Relaxed structures: Pm-3m K3OI(100) on Pcca BiGaO3(001)

1 cell of K3OI(100) on 1 of BiGaO3(001), with [001] along [010]; the film is strained by +2.9% and −2.2% in the plane and +0.1% along its normal. The learned potential PET-MAD placed the film on the substrate, for up to three pairs of terminations. DFT then relaxed up to 6 Å on each side of the interface, with the rest of the substrate held and the rest of the film rigid, and the same atoms of each slab alone.

The interface (8 Bi, 8 Ga, 4 I, 12 K and 28 O atoms), relaxed in r2SCAN+rVV10:
60
Lattice="5.1431 0 0 0 5.4134 0 0 0 53.76" pbc="T T F"
O 3.397 3.028 7.343
Bi 4.869 4.145 8.354
Ga 2.709 2.04 8.685
O 0.915 2.176 9.001
O 3.631 0.543 9.273
O 3.619 3.261 9.969
O 0.881 4.848 10.464
Bi 5.062 1.34 10.772
Ga 2.452 4.161 11.114
O 1.88 2.678 12.128
O 3.313 5.403 12.187
Ga 2.572 1.353 13.24
Bi 0 4.06 13.505
O 1.187 0.512 14.127
O 3.956 2.194 14.127
O 1.187 3.219 15.134
O 3.956 4.901 15.134
Bi 0 1.353 15.756
Ga 2.572 4.06 16.021
O 1.854 0 17.1
O 3.289 2.707 17.1
Ga 2.572 1.353 18.179
Bi 0 4.06 18.444
O 3.956 0.512 19.066
O 1.187 2.194 19.066
O 3.956 3.219 20.073
O 1.187 4.901 20.073
Bi 0 1.353 20.695
Ga 2.572 4.06 20.96
O 1.784 2.739 22.03
O 3.311 5.361 22.069
Ga 2.683 1.463 23.017
Bi 5.143 4.115 23.49
O 4.249 2.189 23.599
O 1.601 0.571 24.201
O 1.466 3.301 25.135
O 4.191 4.647 25.392
Ga 2.394 4.881 25.472
Bi 0.199 1.712 25.975
O 1.819 0.414 26.927
O 5.077 2.335 28.049
K 2.511 2.578 28.116
K 4.838 4.902 28.126
K 5.08 2.184 30.761
I 2.469 4.94 30.848
K 2.487 2.211 33.362
O 5.058 2.212 33.362
K 5.056 4.919 33.362
K 5.058 2.212 35.993
I 2.485 4.918 35.993
K 2.487 2.211 38.624
O 5.058 2.212 38.625
K 5.056 4.919 38.625
K 5.058 2.212 41.256
I 2.485 4.918 41.256
K 2.488 2.208 43.845
O 5.059 2.214 43.909
K 5.064 4.925 43.851
I 2.483 4.92 46.339
K 5.059 2.213 46.433

The strained slab of Pm-3m K3OI(100) alone (4 I, 12 K and 4 O atoms), relaxed in r2SCAN+rVV10:
20
Lattice="5.1431 0 0 0 5.4134 0 0 0 32" pbc="T T F"
K 2.485 2.217 6.745
K 5.056 4.928 6.93
O 5.056 2.216 7
I 2.483 4.923 9.507
K 5.054 2.217 9.559
K 2.485 2.214 12.175
O 5.056 2.216 12.175
K 5.053 4.923 12.175
K 5.056 2.216 14.806
I 2.483 4.922 14.806
K 2.485 2.214 17.437
O 5.056 2.216 17.437
K 5.053 4.923 17.437
K 5.056 2.216 20.068
I 2.483 4.922 20.068
K 2.486 2.212 22.657
O 5.056 2.217 22.721
K 5.061 4.928 22.663
K 5.056 2.217 25.245
I 2.48 4.923 25.151

The interface (8 Bi, 8 Ga, 4 I, 12 K and 28 O atoms), relaxed in r2SCAN+rVV10:
60
Lattice="5.1431 0 0 0 5.4134 0 0 0 53.76" pbc="T T F"
O 3.397 3.028 6.593
Bi 4.869 4.145 7.603
Ga 2.709 2.04 7.934
O 0.915 2.176 8.251
O 3.631 0.543 8.523
O 3.619 3.261 9.219
O 0.881 4.848 9.714
Bi 5.062 1.34 10.021
Ga 2.452 4.161 10.364
O 1.88 2.678 11.377
O 3.313 5.403 11.437
Ga 2.572 1.353 12.49
Bi 0 4.06 12.755
O 1.187 0.512 13.376
O 3.956 2.194 13.376
O 1.187 3.219 14.384
O 3.956 4.901 14.384
Bi 0 1.353 15.005
Ga 2.572 4.06 15.27
O 1.854 0 16.35
O 3.289 2.707 16.35
Ga 2.572 1.353 17.429
Bi 0 4.06 17.694
O 3.956 0.512 18.315
O 1.187 2.194 18.315
O 3.956 3.219 19.323
O 1.187 4.901 19.323
Bi 0 1.353 19.944
Ga 2.572 4.06 20.209
O 1.825 2.702 21.269
O 3.258 5.374 21.338
Ga 2.678 1.451 22.331
Bi 0.052 4.055 22.675
O 4.235 2.155 23.002
O 1.512 0.553 23.478
O 1.478 3.253 24.193
O 4.208 4.89 24.449
Ga 2.411 4.756 24.737
Bi 0.239 1.469 25.101
O 1.745 0.327 26.102
I 4.743 2.621 28.558
K 2.202 5.301 28.612
K 2.173 2.606 31.17
O 2.178 5.314 31.193
K 4.751 5.319 31.154
I 4.747 2.606 33.804
K 2.177 5.313 33.804
K 2.174 2.607 36.435
O 2.177 5.313 36.435
K 4.749 5.312 36.435
I 4.747 2.606 39.066
K 2.177 5.313 39.066
K 2.174 2.607 41.697
O 2.177 5.313 41.697
K 4.749 5.312 41.697
K 2.175 5.317 44.3
I 4.743 2.604 44.358
K 2.178 2.618 46.929
O 2.178 5.313 46.881
K 4.753 5.317 47.12

The strained slab of Pm-3m K3OI(100) alone (4 I, 12 K and 4 O atoms), relaxed in r2SCAN+rVV10:
20
Lattice="5.1431 0 0 0 5.4134 0 0 0 32" pbc="T T F"
I 4.735 2.606 6.801
K 2.166 5.313 6.775
K 2.163 2.607 9.319
O 2.166 5.312 9.282
K 4.738 5.309 9.318
I 4.737 2.605 11.919
K 2.167 5.312 11.919
O 2.167 5.312 14.55
K 4.739 5.311 14.55
K 2.164 2.606 14.55
I 4.737 2.605 17.181
K 2.167 5.312 17.181
K 2.164 2.606 19.812
O 2.167 5.312 19.812
K 4.739 5.311 19.812
K 2.164 5.316 22.415
I 4.732 2.604 22.473
K 2.168 2.617 25.044
O 2.168 5.313 24.996
K 4.742 5.316 25.235
